Relaxed surfaces of ScHNb4C4 (I4/m)

Miller indices refer to the conventional cell with roughly a = 7.1 Å, c = 4.5 Å. A slab's termination, or an adsorbate's site, needn't be the most stable one. Unless it was free, the lattice is the bulk crystal's, which may come from another functional.

A (001) slab (20 C, 5 H, 20 Nb and 5 Sc atoms), relaxed in r2SCAN:
50
Lattice="7.1689 0 0 0 7.1689 0 0 0 23.817" pbc="T T F"
C 2.837 1.384 7.374
C 5.784 2.837 7.374
Sc 3.584 3.584 7.353
C 1.384 4.332 7.374
C 4.332 5.784 7.374
H 0 0 7.504
Nb 4.867 0.824 7.587
Nb 0.824 2.302 7.587
Nb 6.345 4.867 7.587
Nb 2.302 6.345 7.587
Sc 0 0 9.702
C 4.993 0.722 9.69
Nb 2.788 1.327 9.696
C 0.722 2.176 9.69
Nb 5.842 2.788 9.696
H 3.584 3.584 9.713
Nb 1.327 4.381 9.696
C 6.447 4.993 9.69
Nb 4.381 5.842 9.696
C 2.176 6.447 9.69
H 0 0 11.908
Nb 4.878 0.82 11.908
C 2.867 1.411 11.908
Nb 0.82 2.291 11.908
C 5.757 2.867 11.908
Sc 3.584 3.584 11.908
C 1.411 4.302 11.908
Nb 6.349 4.878 11.908
C 4.302 5.757 11.908
Nb 2.291 6.349 11.908
Sc 0 0 14.115
C 4.993 0.722 14.127
Nb 2.788 1.327 14.121
C 0.722 2.176 14.127
Nb 5.842 2.788 14.121
H 3.584 3.584 14.104
Nb 1.327 4.381 14.121
C 6.447 4.993 14.127
Nb 4.381 5.842 14.121
C 2.176 6.447 14.127
Nb 4.867 0.824 16.23
Nb 0.824 2.302 16.23
Nb 6.345 4.867 16.23
Nb 2.302 6.345 16.23
H 0 0 16.313
C 2.837 1.384 16.443
C 5.784 2.837 16.443
C 1.384 4.332 16.443
C 4.332 5.784 16.443
Sc 3.584 3.584 16.464

A (310) slab (20 C, 5 H, 20 Nb and 5 Sc atoms), relaxed in r2SCAN:
50
Lattice="4.4585 0 0 2.2292 11.335 0 0 0 24.3052" pbc="T T F"
C 2.229 11.292 7.529
H 2.229 2.206 7.639
Sc 4.458 2.242 7.556
C 4.458 4.537 7.558
C 2.229 6.797 7.632
C 4.459 9.05 7.559
Nb 2.229 4.74 7.745
Nb 2.229 9.019 7.741
Nb 4.458 6.865 7.836
Nb 4.458 11.111 7.765
H 2.229 9.073 9.702
Nb 4.458 0.142 9.834
C 4.458 2.252 9.827
Nb 4.458 4.46 9.761
C 2.229 0.004 9.857
C 2.229 4.547 9.866
C 4.458 6.769 9.904
Sc 4.458 9.047 9.915
Nb 2.229 2.314 10.028
Nb 2.229 6.661 10.001
Nb 4.459 11.267 11.953
C 4.459 0.003 12.102
C 2.229 2.245 12.12
Nb 4.458 6.961 12.129
Nb 4.459 2.107 12.176
Sc 2.229 4.534 12.153
H 4.458 4.534 12.153
C 2.229 6.823 12.185
C 4.458 9.065 12.203
Nb 2.229 9.136 12.353
Nb 2.229 2.407 14.304
Nb 2.229 6.754 14.278
Sc 4.458 0.021 14.391
C 4.459 2.299 14.401
C 2.229 4.521 14.439
C 2.229 9.064 14.448
Nb 4.459 4.608 14.544
C 4.459 6.816 14.478
Nb 4.458 8.926 14.471
H 4.458 11.33 14.603
Nb 4.458 2.203 16.47
Nb 2.229 9.292 16.54
Nb 2.229 0.049 16.565
Nb 2.229 4.328 16.56
C 4.458 0.018 16.746
C 2.229 2.271 16.674
C 4.458 4.531 16.748
Sc 4.459 6.826 16.749
H 2.23 6.862 16.666
C 4.458 9.111 16.776
